Relaxed surfaces of Y2Zr2O7 (P-1)

Miller indices refer to the conventional cell with roughly a = 6.4 Å, b = 6.4 Å, c = 7.4 Å, alpha = 73.2°, beta = 89.9°, gamma = 80.3°. A slab's termination, or an adsorbate's site, needn't be the most stable one. Unless it was free, the lattice is the bulk crystal's, which may come from another functional.

A (-112) slab (56 O, 16 Y and 16 Zr atoms), relaxed in r2SCAN:
88
Lattice="9.7704 0 0 1.3448 9.6965 0 0 0 26.5308" pbc="T T F"
O 0.823 1.801 7.735
O 9.15 9.082 7.777
O 2.656 8.149 7.884
O 3.838 3.863 8.076
O 6.643 6.449 8.18
O 4.092 0.901 8.258
O 6.865 3.322 8.303
O 9.515 5.722 8.306
Zr 1.408 9.641 8.465
Zr 5.523 4.83 8.64
Y 6.404 1.032 8.703
Zr 2.635 2.271 8.661
Y 9.149 3.457 8.755
Zr 8.456 7.385 8.768
Y 1.924 6.129 8.938
Y 4.725 8.507 8.923
O 1.45 3.89 9.416
O 4.107 6.355 9.542
O 7.071 8.732 9.542
O 8.612 1.343 9.581
O 10.478 8.016 9.723
O 1.705 0.321 9.802
O 5.801 4.482 10.634
O 3.081 2.316 10.731
O 6.109 1.423 10.849
O 8.873 3.847 11.049
O 8.459 6.81 11.003
O 1.752 6.007 11.227
O 4.853 8.605 11.153
Zr 4.848 2.826 11.672
Y 1.5 3.829 11.665
Zr 10.381 7.687 11.726
Zr 2.301 0.434 11.826
Y 8.229 1.732 11.769
Zr 7.425 5.165 11.771
Y 4.002 6.538 11.814
Y 6.978 8.767 11.75
O 2.453 8.412 12.324
O 0.803 1.736 12.351
O 6.171 6.649 12.444
O 9.143 9.262 12.356
O 3.667 4.293 12.578
O 4.171 1.196 12.76
O 6.568 3.253 12.801
O 7.981 5.167 13.73
O 10.378 7.225 13.771
O 1.111 4.128 13.953
O 8.378 1.771 14.086
O 2.326 0.009 14.207
O 3.976 6.685 14.18
O 6.751 8.855 14.175
Y 0.776 1.882 14.716
Zr 2.478 7.986 14.704
Zr 4.168 0.733 14.805
Zr 7.124 3.255 14.759
Y 6.32 6.688 14.762
Y 8.916 9.35 14.781
Y 3.279 4.592 14.865
Zr 9.701 5.595 14.859
O 3.027 2.413 15.304
O 11.04 9.512 15.377
O 6.09 1.611 15.527
O 5.676 4.573 15.482
O 8.44 6.998 15.682
O 1.698 6.104 15.8
O 8.748 3.938 15.897
O 3.073 8.1 16.729
O 4.071 0.404 16.808
O 5.937 7.078 16.95
O 0.672 2.066 16.989
O 8.823 9.385 16.989
O 3.329 4.53 17.115
Y 2.855 2.291 17.593
Y 1.399 9.61 17.608
Zr 6.093 1.035 17.763
Y 5.4 4.964 17.776
Y 8.145 7.388 17.828
Zr 9.026 3.591 17.891
Zr 2.143 6.15 17.87
Zr 4.715 8.476 18.066
O 5.034 2.699 18.224
O 7.684 5.098 18.227
O 10.457 7.52 18.273
O 7.906 1.972 18.351
O 0.94 4.557 18.455
O 2.123 0.271 18.647
O 3.956 6.62 18.796
O 6.744 9.035 18.754

A (102) slab (56 O, 16 Y and 16 Zr atoms), relaxed in r2SCAN:
88
Lattice="6.4209 0 0 0.0127 14.7357 0 0 0 26.5373" pbc="T T F"
O 1.427 9.325 7.679
O 1.295 12.905 7.787
O 4.172 11.172 7.966
O 4.075 3.958 8.066
O 4.128 14.578 8.129
O 1.525 5.764 8.243
O 4.086 7.376 8.27
Zr 2.172 11.072 8.441
O 0.247 3.356 8.525
Y 5.577 5.65 8.622
Zr 2.172 3.88 8.688
Y 5.545 12.896 8.72
Y 5.058 1.872 8.752
Zr 2.124 7.743 8.755
Y 5.232 9.323 8.915
Zr 2.281 14.394 8.93
O 0.273 0.202 9.337
O 2.784 1.853 9.295
O 0.128 7.589 9.459
O 0.21 11.072 9.583
O 2.973 9.574 9.822
O 2.757 12.593 9.83
O 2.373 4.011 10.698
O 5.164 5.457 10.799
O 2.372 7.256 10.826
O 5.058 2.033 11.014
O 2.526 0.105 11.127
O 5.172 13.196 11.065
O 5.251 9.141 11.181
Zr 3.04 2.093 11.468
Y 0.194 0.076 11.619
Y 0.156 7.447 11.718
Zr 3.204 5.591 11.786
Zr 3.303 9.054 11.838
Y 6.236 11.114 11.805
Zr 3.194 12.894 11.77
Y 6.193 3.83 12.014
O 1.145 2.106 12.298
O 1.346 9.371 12.392
O 3.907 11.084 12.354
O 1.203 12.811 12.387
O 1.261 5.557 12.665
O 4.032 7.2 12.737
O 4.046 4.139 12.975
O 3.459 1.577 13.562
O 3.486 13.252 13.801
O 6.244 0.159 13.872
O 6.315 7.641 14.15
O 6.172 11.08 14.146
O 6.36 3.61 14.239
O 3.61 9.368 14.183
Y 1.312 1.886 14.523
Y 1.281 9.337 14.732
Zr 4.215 11.398 14.699
Zr 4.301 0.125 14.751
Zr 4.324 7.557 14.768
Y 0.941 13.004 14.819
Y 0.89 5.64 14.918
Zr 4.465 3.623 15.069
O 4.979 5.611 15.411
O 2.267 11.31 15.356
O 2.447 3.683 15.523
O 2.345 7.255 15.472
O 2.34 0.259 15.738
O 5.146 13.196 15.711
O 5.132 1.705 15.839
O 4.761 7.859 16.707
O 4.544 10.878 16.715
O 0.887 9.379 16.954
O 0.968 12.863 17.078
O 4.721 3.863 17.242
O 0.811 5.514 17.2
Zr 5.237 6.057 17.608
Y 2.285 11.128 17.622
Zr 5.333 1.836 17.85
Y 2.447 3.844 17.785
Y 1.973 7.556 17.817
Zr 5.394 12.709 17.782
Y 1.928 0.065 17.915
O 0.837 2.36 18.012
Zr 5.346 9.38 18.097
O 3.431 13.076 18.267
O 5.993 14.688 18.294
O 3.389 5.873 18.409
O 3.43 1.758 18.472
O 3.346 9.279 18.571
O 6.222 7.546 18.75
O 6.091 11.126 18.859

A (210) slab (56 O, 16 Y and 16 Zr atoms), relaxed in r2SCAN:
88
Lattice="7.431 0 0 -3.7015 12.8198 0 0 0 26.2288" pbc="T T F"
O 3.737 0.087 7.61
O 1.882 2.996 7.64
O 7.287 0.254 7.765
O 3.679 6.922 7.928
O 5.557 2.903 8.083
O -1.994 9.517 8.121
O 1.981 9.475 8.143
Zr 1.81 1.059 8.287
Zr 5.339 0.947 8.564
Y -0.05 10.778 8.592
Y 3.682 4.066 8.663
Zr -1.997 7.537 8.708
Zr 1.957 7.55 8.742
Y 3.698 10.957 8.667
Y 0.031 3.928 8.819
O 5.785 5.507 9.074
O 1.71 5.413 9.208
O -0.016 7.93 9.264
O -1.859 12.042 9.436
O 3.416 1.842 9.5
O 1.805 11.935 9.482
O 0.659 1.943 9.73
O 2.174 7.712 10.7
O 5.175 7.716 10.652
O 0.002 10.427 10.732
O 5.599 1.529 10.813
O 3.835 4.158 10.92
O 3.67 10.333 10.921
O -0.181 4.114 11.105
Zr 0.007 8.481 11.361
Zr 3.755 2.046 11.512
Y 1.865 5.418 11.531
Y 5.557 5.528 11.525
Zr -0.025 2.047 11.604
Y -1.846 11.496 11.665
Y 1.836 11.595 11.67
Zr 3.684 8.562 11.983
O 0.09 0.052 12.188
O 3.617 0.051 12.191
O 1.9 2.632 12.229
O -0.005 6.676 12.325
O 3.726 6.58 12.512
O -1.595 9.281 12.53
O 1.504 9.276 12.628
O 4.095 2.373 13.601
O -0.238 2.367 13.699
O 1.872 5.068 13.717
O 5.603 4.972 13.904
O 3.699 9.016 14
O -1.923 11.597 14.041
O 1.982 11.598 14.038
Zr 1.915 3.086 14.246
Y 3.762 0.053 14.559
Y 0.014 0.153 14.563
Zr -1.807 9.602 14.625
Y 0.042 6.12 14.704
Y 3.733 6.23 14.698
Zr 1.844 9.603 14.717
Zr 5.591 3.167 14.868
O -1.652 7.535 15.124
O 1.928 1.315 15.308
O 1.763 7.49 15.309
O -0.001 10.119 15.416
O 5.597 1.221 15.497
O 3.424 3.936 15.529
O 0.423 3.932 15.577
O -2.492 9.705 16.498
O 2.182 9.806 16.729
O 0.092 12.534 16.747
O 3.756 12.427 16.793
O 5.614 3.719 16.965
O 3.888 6.235 17.021
O -0.187 6.142 17.155
Y -1.864 7.721 17.41
Zr 0.164 4.111 17.521
Zr 3.642 4.099 17.487
Y 1.9 0.692 17.562
Y 5.648 0.87 17.637
Y 1.916 7.582 17.566
Zr 0.259 10.701 17.665
Zr 3.788 10.59 17.942
O 0.161 2.131 18.108
O 3.618 2.173 18.086
O 0.041 8.745 18.146
O 1.919 4.727 18.301
O -1.689 11.394 18.464
O 3.716 8.652 18.589
O 1.861 11.562 18.619
